Relaxed structures: P63/mmc CuS(0001) on Fm-3m TaN(100)

8 cells of CuS(0001) on 10 of TaN(100), with [1-100] along [011]; the film is strained by +3.3% and −4.6% in the plane and +0.4% along its normal. The learned potential PET-MAD placed the film on the substrate, for up to three pairs of terminations. DFT then relaxed up to 6 Å on each side of the interface, with the rest of the substrate held and the rest of the film rigid, and the same atoms of each slab alone.

The interface (48 Cu, 60 N, 48 S and 60 Ta atoms), relaxed in r2SCAN+rVV10:
216
Lattice="6.2063 0 0 0 15.5158 0 0 0 40.96" pbc="T T F"
N 2.826 3.003 6.522
N 5.929 3.003 6.522
N 2.826 6.106 6.522
N 5.929 6.106 6.522
N 2.826 9.209 6.522
N 5.929 9.209 6.522
N 2.826 12.312 6.522
N 5.929 12.312 6.522
N 2.826 15.415 6.522
N 5.929 15.415 6.522
Ta 1.272 1.448 6.883
Ta 4.376 1.448 6.883
Ta 1.272 4.551 6.883
Ta 4.376 4.551 6.883
Ta 1.272 7.654 6.883
Ta 4.376 7.654 6.883
Ta 1.272 10.757 6.883
Ta 4.376 10.757 6.883
Ta 1.272 13.86 6.883
Ta 4.376 13.86 6.883
Ta 2.865 3.025 8.809
Ta 5.969 3.025 8.809
Ta 2.865 6.128 8.809
Ta 5.969 6.128 8.809
Ta 2.865 9.231 8.809
Ta 5.969 9.231 8.809
Ta 2.865 12.334 8.809
Ta 5.969 12.334 8.809
Ta 2.865 15.437 8.809
Ta 5.969 15.437 8.809
N 1.314 1.476 9.06
N 4.418 1.476 9.06
N 1.314 4.58 9.06
N 4.418 4.58 9.06
N 1.314 7.683 9.06
N 4.418 7.683 9.06
N 1.314 10.786 9.06
N 4.418 10.786 9.06
N 1.314 13.889 9.06
N 4.418 13.889 9.06
N 2.802 3.011 11.063
N 5.905 3.011 11.063
N 2.802 6.114 11.063
N 5.905 6.114 11.063
N 2.802 9.217 11.063
N 5.905 9.217 11.063
N 2.802 12.32 11.063
N 5.905 12.32 11.063
N 2.802 15.423 11.063
N 5.905 15.423 11.063
Ta 1.259 1.462 11.275
Ta 4.362 1.462 11.275
Ta 1.259 4.565 11.275
Ta 4.362 4.565 11.275
Ta 1.259 7.668 11.275
Ta 4.362 7.668 11.275
Ta 1.259 10.771 11.275
Ta 4.362 10.771 11.275
Ta 1.259 13.874 11.275
Ta 4.362 13.874 11.275
Ta 2.974 2.916 13.288
Ta 5.778 2.988 13.328
Ta 2.681 6.086 13.323
Ta 6.101 6.155 13.303
Ta 5.859 9.142 13.271
Ta 3.007 9.273 13.343
Ta 2.856 12.305 13.273
Ta 6.121 12.452 13.315
Ta 6.066 15.336 13.258
Ta 2.886 15.511 13.267
N 1.261 4.356 13.368
N 4.408 4.7 13.395
N 4.349 7.499 13.447
N 1.27 10.676 13.376
N 4.556 10.926 13.388
N 1.266 1.502 13.491
N 1.368 7.812 13.512
N 4.412 13.885 13.499
N 4.497 1.311 13.562
N 1.477 13.953 13.568
N 2.754 2.843 15.487
Ta 1.426 4.633 15.495
N 5.896 6.06 15.509
N 6.152 9.331 15.474
Ta 4.444 10.617 15.518
Ta 1.42 10.957 15.515
N 3.082 12.321 15.48
N 6.011 15.324 15.526
N 5.962 3.154 15.569
Ta 4.228 4.518 15.554
N 2.93 6.244 15.599
Ta 4.496 7.817 15.606
N 2.8 9.216 15.627
N 5.919 12.317 15.574
N 2.805 15.486 15.605
Ta 1.068 1.461 15.701
Ta 1.284 7.66 15.734
Ta 4.488 1.461 15.767
Ta 1.392 13.739 15.766
Ta 4.425 13.946 15.788
Ta 2.948 3.076 17.595
N 1.329 4.556 17.619
N 4.456 4.701 17.637
Ta 6.137 6.194 17.628
Ta 6.005 9.175 17.61
N 1.36 10.77 17.615
N 4.425 10.751 17.595
Ta 2.821 12.397 17.642
N 1.372 1.485 17.787
N 4.447 7.662 17.833
Ta 3.038 15.425 17.752
Ta 5.822 3.084 17.875
Ta 2.817 6.184 17.938
Ta 5.937 12.354 17.858
N 1.325 7.731 18.049
Ta 2.831 9.197 17.956
N 1.354 13.997 17.961
Ta 5.888 15.395 17.956
N 4.376 1.508 18.06
N 4.399 13.808 18.081
Cu 1.051 1.823 19.834
Cu 0.956 13.476 20.036
S 6.08 3.771 20.149
Cu 3.875 7.682 20.088
S 6.051 11.522 20.128
S 2.962 5.61 20.212
S 2.964 9.746 20.227
S 6.014 15.451 20.334
Cu 4.072 3.742 21.145
Cu 0.864 5.767 21.075
Cu 0.867 9.61 21.104
S 2.787 1.858 21.184
S 5.808 7.676 21.165
Cu 4.071 11.572 21.192
S 2.804 13.476 21.216
Cu 3.978 15.433 21.277
S 1.894 1.866 23.181
S 4.971 7.67 23.211
S 1.922 13.485 23.219
S 4.809 3.812 23.309
S 1.659 5.732 23.265
S 1.666 9.603 23.276
S 4.845 11.534 23.333
S 4.862 15.442 23.414
Cu 0.851 15.428 23.614
Cu 3.836 5.782 23.741
Cu 3.847 9.571 23.732
Cu 0.775 3.743 23.778
Cu 0.811 11.602 23.828
Cu 3.998 1.889 24.1
Cu 0.866 7.667 24.076
Cu 4.043 13.469 24.102
Cu 0.088 1.84 26.348
Cu 3.191 3.78 26.348
Cu 0.088 5.719 26.348
Cu 3.191 7.659 26.348
Cu 0.088 9.598 26.348
Cu 3.191 11.537 26.348
Cu 0.088 13.477 26.348
Cu 3.191 15.416 26.348
S 4.138 1.84 26.351
S 1.035 3.78 26.351
S 4.138 5.719 26.351
S 1.035 7.659 26.351
S 4.138 9.598 26.351
S 1.035 11.537 26.351
S 4.138 13.477 26.351
S 1.035 15.416 26.351
Cu 4.202 1.85 28.674
Cu 1.099 3.79 28.674
Cu 4.202 5.729 28.674
Cu 1.099 7.669 28.674
Cu 4.202 9.608 28.674
Cu 1.099 11.548 28.674
Cu 4.202 13.487 28.674
Cu 1.099 15.427 28.674
S 2.06 1.848 29.382
S 5.163 3.788 29.382
S 2.06 5.727 29.382
S 5.163 7.667 29.382
S 2.06 9.606 29.382
S 5.163 11.546 29.382
S 2.06 13.485 29.382
S 5.163 15.425 29.382
S 2.04 1.838 31.476
S 5.143 3.777 31.476
S 2.04 5.717 31.476
S 5.143 7.656 31.476
S 2.04 9.596 31.476
S 5.143 11.535 31.476
S 2.04 13.475 31.476
S 5.143 15.414 31.476
Cu 6.101 1.839 32.231
Cu 2.998 3.778 32.231
Cu 6.101 5.717 32.231
Cu 2.998 7.657 32.231
Cu 6.101 9.597 32.231
Cu 2.998 11.536 32.231
Cu 6.101 13.475 32.231
Cu 2.998 15.415 32.231
Cu 3.931 1.839 34.529
S 6.088 1.839 34.506
Cu 0.828 3.779 34.529
S 2.985 3.779 34.506
Cu 3.931 5.718 34.529
S 6.088 5.718 34.506
Cu 0.828 7.657 34.529
S 2.985 7.658 34.506
Cu 3.931 9.597 34.529
S 6.088 9.597 34.506
Cu 0.828 11.536 34.529
S 2.985 11.537 34.506
Cu 3.931 13.476 34.529
S 6.088 13.476 34.506
Cu 0.828 15.415 34.529
S 2.985 15.416 34.506

The strained slab of P63/mmc CuS(0001) alone (48 Cu and 48 S atoms), relaxed in r2SCAN+rVV10:
96
Lattice="6.2063 0 0 0 15.5158 0 0 0 26.88" pbc="T T F"
Cu 5.853 1.903 6.649
Cu 2.749 3.842 6.649
Cu 5.853 5.781 6.649
Cu 2.75 7.721 6.649
Cu 5.853 9.66 6.649
Cu 2.75 11.6 6.649
Cu 5.853 13.539 6.649
Cu 2.75 15.479 6.649
S 1.813 1.902 6.857
S 4.916 3.842 6.857
S 1.813 5.781 6.858
S 4.916 7.721 6.857
S 1.813 9.66 6.857
S 4.917 11.6 6.857
S 1.813 13.539 6.858
S 4.916 15.479 6.858
S 1.821 1.916 9.028
S 4.924 3.856 9.028
S 1.821 5.795 9.028
S 4.924 7.734 9.028
S 1.821 9.674 9.028
S 4.924 11.613 9.028
S 1.821 13.553 9.028
S 4.924 15.492 9.028
Cu 3.969 1.92 9.767
Cu 0.866 3.859 9.767
Cu 3.97 5.799 9.767
Cu 0.867 7.739 9.767
Cu 3.97 9.678 9.767
Cu 0.867 11.617 9.767
Cu 3.97 13.556 9.767
Cu 0.866 15.496 9.767
Cu 6.183 1.843 12.048
Cu 3.079 3.782 12.048
Cu 6.183 5.722 12.048
Cu 3.079 7.661 12.048
Cu 6.183 9.601 12.048
Cu 3.079 11.54 12.048
Cu 6.183 13.48 12.048
Cu 3.079 15.419 12.048
S 4.026 1.843 12.051
S 0.923 3.782 12.051
S 4.026 5.722 12.051
S 0.923 7.661 12.051
S 4.026 9.601 12.051
S 0.923 11.54 12.051
S 4.026 13.48 12.051
S 0.923 15.419 12.051
Cu 4.09 1.853 14.375
Cu 0.987 3.792 14.375
Cu 4.09 5.732 14.375
Cu 0.987 7.671 14.375
Cu 4.09 9.611 14.375
Cu 0.987 11.55 14.375
Cu 4.09 13.49 14.375
Cu 0.987 15.429 14.375
S 1.948 1.851 15.082
S 5.051 3.79 15.082
S 1.948 5.73 15.082
S 5.051 7.669 15.082
S 1.948 9.609 15.082
S 5.051 11.548 15.082
S 1.948 13.488 15.082
S 5.051 15.427 15.082
S 1.928 1.84 17.176
S 5.031 3.78 17.176
S 1.928 5.719 17.176
S 5.031 7.659 17.176
S 1.928 9.598 17.176
S 5.031 11.538 17.176
S 1.928 13.477 17.176
S 5.031 15.417 17.176
Cu 5.99 1.841 17.932
Cu 2.886 3.781 17.932
Cu 5.99 5.72 17.932
Cu 2.886 7.66 17.932
Cu 5.99 9.599 17.932
Cu 2.886 11.539 17.932
Cu 5.99 13.478 17.932
Cu 2.886 15.418 17.932
Cu 3.82 1.842 20.229
S 5.977 1.842 20.206
Cu 0.717 3.781 20.229
S 2.874 3.781 20.206
Cu 3.82 5.721 20.229
S 5.977 5.721 20.206
Cu 0.717 7.66 20.229
S 2.874 7.66 20.206
Cu 3.82 9.6 20.229
S 5.977 9.6 20.206
Cu 0.717 11.539 20.229
S 2.874 11.539 20.206
Cu 3.82 13.479 20.229
S 5.977 13.479 20.206
Cu 0.717 15.418 20.229
S 2.874 15.418 20.206

The interface (48 Cu, 60 N, 48 S and 60 Ta atoms), relaxed in r2SCAN+rVV10:
216
Lattice="6.2063 0 0 0 15.5158 0 0 0 40.96" pbc="T T F"
N 2.826 3.003 6.811
N 5.929 3.003 6.811
N 2.826 6.106 6.811
N 5.929 6.106 6.811
N 2.826 9.209 6.811
N 5.929 9.209 6.811
N 2.826 12.312 6.811
N 5.929 12.312 6.811
N 2.826 15.415 6.811
N 5.929 15.415 6.811
Ta 1.272 1.448 7.172
Ta 4.376 1.448 7.172
Ta 1.272 4.551 7.172
Ta 4.376 4.551 7.172
Ta 1.272 7.654 7.172
Ta 4.376 7.654 7.172
Ta 1.272 10.757 7.172
Ta 4.376 10.757 7.172
Ta 1.272 13.86 7.172
Ta 4.376 13.86 7.172
Ta 2.865 3.025 9.097
Ta 5.969 3.025 9.097
Ta 2.865 6.128 9.097
Ta 5.969 6.128 9.097
Ta 2.865 9.231 9.097
Ta 5.969 9.231 9.097
Ta 2.865 12.334 9.097
Ta 5.969 12.334 9.097
Ta 2.865 15.437 9.097
Ta 5.969 15.437 9.097
N 1.314 1.476 9.348
N 4.418 1.476 9.348
N 1.314 4.58 9.348
N 4.418 4.58 9.348
N 1.314 7.683 9.348
N 4.418 7.683 9.348
N 1.314 10.786 9.348
N 4.418 10.786 9.348
N 1.314 13.889 9.348
N 4.418 13.889 9.348
N 2.802 3.011 11.352
N 5.905 3.011 11.352
N 2.802 6.114 11.352
N 5.905 6.114 11.352
N 2.802 9.217 11.352
N 5.905 9.217 11.352
N 2.802 12.32 11.352
N 5.905 12.32 11.352
N 2.802 15.423 11.352
N 5.905 15.423 11.352
Ta 1.259 1.462 11.563
Ta 4.362 1.462 11.563
Ta 1.259 4.565 11.563
Ta 4.362 4.565 11.563
Ta 1.259 7.668 11.563
Ta 4.362 7.668 11.563
Ta 1.259 10.771 11.563
Ta 4.362 10.771 11.563
Ta 1.259 13.874 11.563
Ta 4.362 13.874 11.563
Ta 2.933 2.986 13.578
Ta 5.787 3.128 13.595
Ta 5.84 6.007 13.569
Ta 2.7 6.279 13.579
Ta 2.677 9.068 13.591
Ta 5.954 9.278 13.577
Ta 5.805 12.234 13.588
Ta 2.999 12.322 13.577
Ta 6.135 15.431 13.568
Ta 2.729 15.45 13.582
N 1.249 1.631 13.735
N 1.305 4.545 13.75
N 1.292 13.718 13.731
N 4.43 14.005 13.749
N 4.435 1.362 13.77
N 4.206 4.686 13.79
N 1.054 7.618 13.845
N 4.409 7.683 13.772
N 4.283 10.591 13.756
N 1.325 10.833 13.753
N 2.913 2.837 15.763
N 5.831 3.082 15.818
N 2.74 9.157 15.84
N 5.903 9.369 15.822
N 5.833 12.248 15.787
N 2.936 12.472 15.766
N 6.159 15.406 15.775
N 5.878 5.971 15.85
N 2.744 6.18 15.861
Ta 4.217 10.787 15.95
N 2.765 15.423 15.863
Ta 4.494 1.283 16.003
Ta 1.247 1.591 15.962
Ta 1.358 4.443 15.966
Ta 4.174 4.516 15.989
Ta 4.438 7.679 15.997
Ta 1.352 10.908 15.976
Ta 1.262 13.729 15.985
Ta 4.501 14.021 15.972
Ta 1.059 7.673 16.063
Ta 5.872 0 18.048
Ta 2.733 3.162 18.041
Ta 2.702 9.084 18.031
N 4.377 10.715 18.037
Ta 2.764 12.114 18.031
Ta 5.923 12.519 18.047
N 1.332 1.402 18.072
Ta 5.864 2.813 18.056
N 1.146 4.585 18.088
N 4.333 4.609 18.088
Ta 5.867 6.081 18.094
Ta 2.744 6.295 18.075
Ta 5.875 9.168 18.102
N 1.118 10.733 18.1
N 4.279 13.804 18.141
N 1.31 13.933 18.112
Ta 2.898 15.373 18.113
N 4.213 1.502 18.172
N 4.346 7.671 18.206
N 1.131 7.628 18.296
S 6.04 1.631 20.56
S 2.859 3.498 20.58
S 5.961 5.557 20.612
S 5.986 9.352 20.631
S 2.873 11.393 20.551
S 6.003 13.162 20.579
S 2.916 15.208 20.636
S 2.902 7.397 20.66
Cu 5.066 3.562 20.823
Cu 2.019 9.389 20.789
Cu 5.142 15.171 20.788
Cu 1.945 5.456 20.931
Cu 5.018 11.269 21.069
Cu 1.939 13.297 21.123
Cu 1.961 1.588 21.197
Cu 5.043 7.453 21.23
Cu 5.582 1.603 22.867
Cu 2.447 3.527 22.943
Cu 2.451 7.394 22.92
Cu 2.468 11.303 22.901
Cu 5.569 13.208 22.913
Cu 5.547 5.476 22.951
Cu 5.537 9.357 22.979
Cu 2.441 15.175 22.981
S 3.434 1.595 23.624
S 0.302 3.539 23.63
S 3.403 5.463 23.639
S 0.312 7.414 23.634
S 3.389 9.35 23.631
S 0.321 11.281 23.633
S 3.422 13.235 23.629
S 0.291 15.166 23.624
S 3.427 1.594 25.743
S 0.324 3.533 25.743
S 3.427 5.473 25.743
S 0.324 7.412 25.743
S 3.427 9.352 25.743
S 0.324 11.291 25.743
S 3.427 13.231 25.743
S 0.324 15.17 25.743
Cu 1.286 1.594 26.452
Cu 4.389 3.534 26.452
Cu 1.286 5.473 26.452
Cu 4.389 7.413 26.452
Cu 1.286 9.352 26.452
Cu 4.389 11.292 26.452
Cu 1.286 13.231 26.452
Cu 4.389 15.171 26.452
S 1.347 1.6 28.777
Cu 5.397 1.6 28.778
Cu 2.294 3.54 28.778
S 4.45 3.54 28.777
S 1.347 5.479 28.777
Cu 5.397 5.479 28.778
Cu 2.294 7.419 28.778
S 4.45 7.419 28.777
S 1.347 9.358 28.777
Cu 5.397 9.358 28.778
Cu 2.294 11.298 28.778
S 4.45 11.298 28.777
S 1.347 13.237 28.777
Cu 5.397 13.237 28.778
Cu 2.294 15.177 28.778
S 4.45 15.177 28.777
Cu 1.3 1.586 31.085
Cu 4.403 3.526 31.085
Cu 1.3 5.465 31.085
Cu 4.403 7.405 31.085
Cu 1.3 9.344 31.085
Cu 4.403 11.284 31.085
Cu 1.3 13.223 31.085
Cu 4.403 15.163 31.085
S 3.454 1.587 31.781
S 0.351 3.527 31.781
S 3.454 5.466 31.781
S 0.351 7.406 31.781
S 3.454 9.345 31.781
S 0.351 11.285 31.781
S 3.454 13.224 31.781
S 0.351 15.164 31.781
S 3.527 1.574 33.964
S 0.424 3.513 33.964
S 3.527 5.453 33.964
S 0.424 7.392 33.964
S 3.527 9.332 33.964
S 0.424 11.271 33.964
S 3.527 13.211 33.964
S 0.424 15.15 33.964
Cu 5.687 1.574 34.176
Cu 2.583 3.514 34.176
Cu 5.687 5.453 34.176
Cu 2.583 7.393 34.176
Cu 5.687 9.332 34.176
Cu 2.583 11.272 34.176
Cu 5.687 13.211 34.176
Cu 2.583 15.151 34.176

The strained slab of P63/mmc CuS(0001) alone (48 Cu and 48 S atoms), relaxed in r2SCAN+rVV10:
96
Lattice="6.2063 0 0 0 15.5158 0 0 0 26.88" pbc="T T F"
Cu 1.691 1.305 6.688
S 5.74 1.301 6.656
S 2.643 3.241 6.656
Cu 4.8 3.244 6.686
Cu 1.702 5.183 6.687
S 5.751 5.181 6.656
S 2.647 7.123 6.656
Cu 4.805 7.121 6.687
Cu 1.695 9.06 6.687
S 5.745 9.065 6.656
S 2.634 11.004 6.657
Cu 4.79 10.999 6.685
Cu 1.683 12.941 6.686
S 5.734 12.941 6.657
S 2.632 14.879 6.657
Cu 4.789 14.881 6.688
Cu 5.7 1.305 8.922
Cu 2.597 3.245 8.922
Cu 5.701 5.185 8.921
Cu 2.598 7.124 8.922
Cu 5.7 9.064 8.922
Cu 2.596 11.003 8.923
Cu 5.699 12.943 8.923
Cu 2.596 14.882 8.922
S 3.566 1.306 9.708
S 0.464 3.245 9.708
S 3.568 5.185 9.707
S 0.464 7.125 9.707
S 3.567 9.065 9.707
S 0.463 11.004 9.708
S 3.566 12.943 9.708
S 0.463 14.882 9.708
S 3.559 1.308 11.799
S 0.455 3.247 11.799
S 3.559 5.186 11.799
S 0.455 7.126 11.799
S 3.559 9.065 11.799
S 0.455 11.005 11.799
S 3.559 12.944 11.799
S 0.455 14.884 11.799
Cu 1.417 1.308 12.507
Cu 4.52 3.248 12.507
Cu 1.417 5.187 12.507
Cu 4.52 7.127 12.507
Cu 1.417 9.066 12.507
Cu 4.52 11.005 12.507
Cu 1.417 12.945 12.507
Cu 4.52 14.884 12.507
S 1.478 1.314 14.832
Cu 5.529 1.314 14.833
Cu 2.425 3.253 14.833
S 4.582 3.254 14.832
S 1.478 5.193 14.832
Cu 5.529 5.193 14.833
Cu 2.425 7.133 14.833
S 4.582 7.133 14.832
S 1.478 9.072 14.832
Cu 5.529 9.072 14.833
Cu 2.425 11.011 14.833
S 4.582 11.012 14.832
S 1.478 12.951 14.832
Cu 5.529 12.951 14.833
Cu 2.425 14.89 14.833
S 4.582 14.89 14.832
Cu 1.432 1.3 17.141
Cu 4.535 3.24 17.141
Cu 1.432 5.179 17.141
Cu 4.535 7.119 17.141
Cu 1.432 9.058 17.141
Cu 4.535 10.998 17.141
Cu 1.432 12.937 17.141
Cu 4.535 14.877 17.141
S 3.586 1.301 17.836
S 0.483 3.241 17.836
S 3.586 5.18 17.836
S 0.483 7.12 17.836
S 3.586 9.059 17.836
S 0.483 10.999 17.836
S 3.586 12.938 17.836
S 0.483 14.878 17.836
S 3.658 1.288 20.02
S 0.555 3.227 20.02
S 3.658 5.167 20.02
S 0.555 7.106 20.02
S 3.658 9.046 20.02
S 0.555 10.985 20.02
S 3.658 12.925 20.02
S 0.555 14.864 20.02
Cu 5.818 1.288 20.232
Cu 2.715 3.228 20.232
Cu 5.818 5.167 20.232
Cu 2.715 7.107 20.232
Cu 5.818 9.046 20.232
Cu 2.715 10.986 20.232
Cu 5.818 12.925 20.232
Cu 2.715 14.864 20.232
